Relaxed crystal structures

CaB3O5(OH) (Pna21), relaxed in r2SCAN:
{"group": "Pna2_1", "cell": {"a": 13.479, "b": 6.949, "c": 4.387}, "sites": [["Ca", "4a", 0.0949, 0.205, 0], ["H", "4a", 0.0462, 0.483, 0.4731], ["B", "4a", 0.0716, 0.7128, 0.0333], ["B", "4a", 0.1439, 0.8444, 0.5529], ["B", "4a", 0.2309, 0.5946, 0.8373], ["O", "4a", 0.0319, 0.3463, 0.4561], ["O", "4a", 0.0699, 0.7551, 0.3569], ["O", "4a", 0.0966, 0.8801, 0.848], ["O", "4a", 0.1429, 0.5497, 0.9753], ["O", "4a", 0.1774, 0.0278, 0.4202], ["O", "4a", 0.2325, 0.7216, 0.5982]]}

NH4GeBO4 (Pna21), relaxed in r2SCAN:
{"group": "Pna2_1", "cell": {"a": 9.349, "b": 7.851, "c": 4.825}, "sites": [["B", "4a", 0.178, 0.0689, 0], ["Ge", "4a", 0.3671, 0.3679, 0], ["N", "4a", 0.4765, 0.8743, -0.0318], ["O", "4a", 0.0514, 0.1794, -0.0438], ["O", "4a", 0.1991, 0.0333, 0.299], ["O", "4a", 0.1686, 0.9078, 0.8491], ["O", "4a", 0.305, 0.1641, 0.9077], ["H", "4a", 0.4237, 0.9906, 0.9597], ["H", "4a", 0.5858, 0.8864, 0.9649], ["H", "4a", 0.4485, 0.8076, 0.1458], ["H", "4a", 0.4444, 0.8024, 0.801]]}

NH4GaSiO4 (Pna21), relaxed in r2SCAN:
{"group": "Pna2_1", "cell": {"a": 9.997, "b": 8.212, "c": 5.181}, "sites": [["Si", "4a", 0.1795, 0.0561, 0], ["Ga", "4a", 0.3752, 0.3496, -0.0019], ["N", "4a", 0.4737, 0.8606, 0.9829], ["O", "4a", 0.0574, 0.1861, 0.9551], ["O", "4a", 0.1923, 0.0127, 0.3045], ["O", "4a", 0.1594, 0.8898, 0.837], ["O", "4a", 0.3193, 0.1433, 0.9133], ["H", "4a", 0.4289, 0.9747, 0.9675], ["H", "4a", 0.576, 0.8665, 0.9799], ["H", "4a", 0.4462, 0.8031, 0.1539], ["H", "4a", 0.4423, 0.7899, 0.8313]]}

NH4AlGeO4 (Pna21), relaxed in r2SCAN:
{"group": "Pna2_1", "cell": {"a": 10.494, "b": 7.942, "c": 5.421}, "sites": [["Al", "4a", 0.1685, 0.0473, 0], ["Ge", "4a", 0.3797, 0.3332, 1], ["N", "4a", 0.4358, 0.8255, 0.9979], ["O", "4a", 0.0449, 0.1944, 0.9591], ["O", "4a", 0.1751, -0.0046, 0.3137], ["O", "4a", 0.1484, 0.8687, 0.8137], ["O", "4a", 0.3142, 0.1395, 0.9176], ["H", "4a", 0.4103, 0.9482, 0.9564], ["H", "4a", 0.5241, 0.7913, 0.9312], ["H", "4a", 0.4363, 0.8024, 0.1876], ["H", "4a", 0.3712, 0.7437, 0.9216]]}

NH4LiSeO4 (Pna21), relaxed in r2SCAN:
{"group": "Pna2_1", "cell": {"a": 10.611, "b": 7.949, "c": 5.506}, "sites": [["Li", "4a", 0.1606, 0.0315, 0], ["Se", "4a", 0.3789, 0.3131, -0.002], ["N", "4a", 0.4125, 0.8094, 0.9963], ["O", "4a", 0.0332, 0.2014, 0.9612], ["O", "4a", 0.1783, 0.9712, 0.3425], ["O", "4a", 0.1466, 0.8344, 0.7919], ["O", "4a", 0.3168, 0.1357, 0.9012], ["H", "4a", 0.3901, 0.9331, 0.9583], ["H", "4a", 0.4949, 0.7736, 0.9122], ["H", "4a", 0.4238, 0.7901, 0.1813], ["H", "4a", 0.3419, 0.7325, 0.9358]]}

NH4LiZnBr4 (Pna21), relaxed in r2SCAN:
{"group": "Pna2_1", "cell": {"a": 13.616, "b": 10.084, "c": 6.921}, "sites": [["Li", "4a", 0.1673, 0.0161, 0], ["Zn", "4a", 0.3892, 0.2858, 0.006], ["N", "4a", 0.4068, 0.7804, 0.9942], ["Br", "4a", 0.067, 0.2255, 0.9742], ["Br", "4a", 0.1869, -0.0253, 0.3582], ["Br", "4a", 0.1416, 0.7891, 0.851], ["Br", "4a", 0.3292, 0.0869, 0.8517], ["H", "4a", 0.3816, 0.8716, 0.9491], ["H", "4a", 0.477, 0.7654, 0.9429], ["H", "4a", 0.4081, 0.7763, 0.143], ["H", "4a", 0.3625, 0.7059, 0.9429]]}

CaGaB2O5(OH) (Pna21), relaxed in r2SCAN:
{"group": "Pna2_1", "cell": {"a": 13.75, "b": 7.099, "c": 4.832}, "sites": [["Ca", "4a", 0.1026, 0.2109, 0], ["H", "4a", 0.0729, 0.468, 0.4544], ["Ga", "4a", 0.0673, 0.7246, 0.0174], ["B", "4a", 0.1449, 0.8424, 0.534], ["B", "4a", 0.2311, 0.5737, 0.7963], ["O", "4a", 0.0616, 0.3325, 0.4457], ["O", "4a", 0.0662, 0.741, 0.393], ["O", "4a", 0.1042, 0.9189, 0.7905], ["O", "4a", 0.149, 0.5245, 0.9376], ["O", "4a", 0.1802, -0.0081, 0.344], ["O", "4a", 0.2293, 0.7126, 0.5965]]}

NH4AlGeO4 (I-4), relaxed in r2SCAN:
{"group": "I-4", "cell": {"a": 5.43, "c": 7.867}, "sites": [["Al", "2a", 0, 0, 0], ["Ge", "2c", 0, 0.5, 0.25], ["N", "2b", 0, 0, 0.5], ["O", "8g", 0.0922, 0.2497, 0.1269], ["H", "8g", 0.3871, 0.3883, 0.0721]]}

NH4AlGeO4 (Cc), relaxed in r2SCAN:
{"group": "Cc", "cell": {"a": 5.349, "b": 9.185, "c": 8.965, "beta": 90.03}, "sites": [["Al", "4a", 0.472, 0.1702, 0.063], ["Ge", "4a", 0.472, 0.829, 0.9449], ["N", "4a", -0.0278, 1.0047, 0.2524], ["O", "4a", 0.4143, 0.1877, 0.2542], ["O", "4a", 0.2935, 0.6934, 0.0304], ["O", "4a", 0.2922, 0.3065, 0.9768], ["O", "4a", 0.3738, -0.001, 0.0041], ["H", "4a", 0.9165, 0.0634, 0.1592], ["H", "4a", 0.9038, 0.9001, 0.251], ["H", "4a", 0.9165, 0.0611, 0.3469], ["H", "4a", 0.1626, 1.0014, 0.252]]}
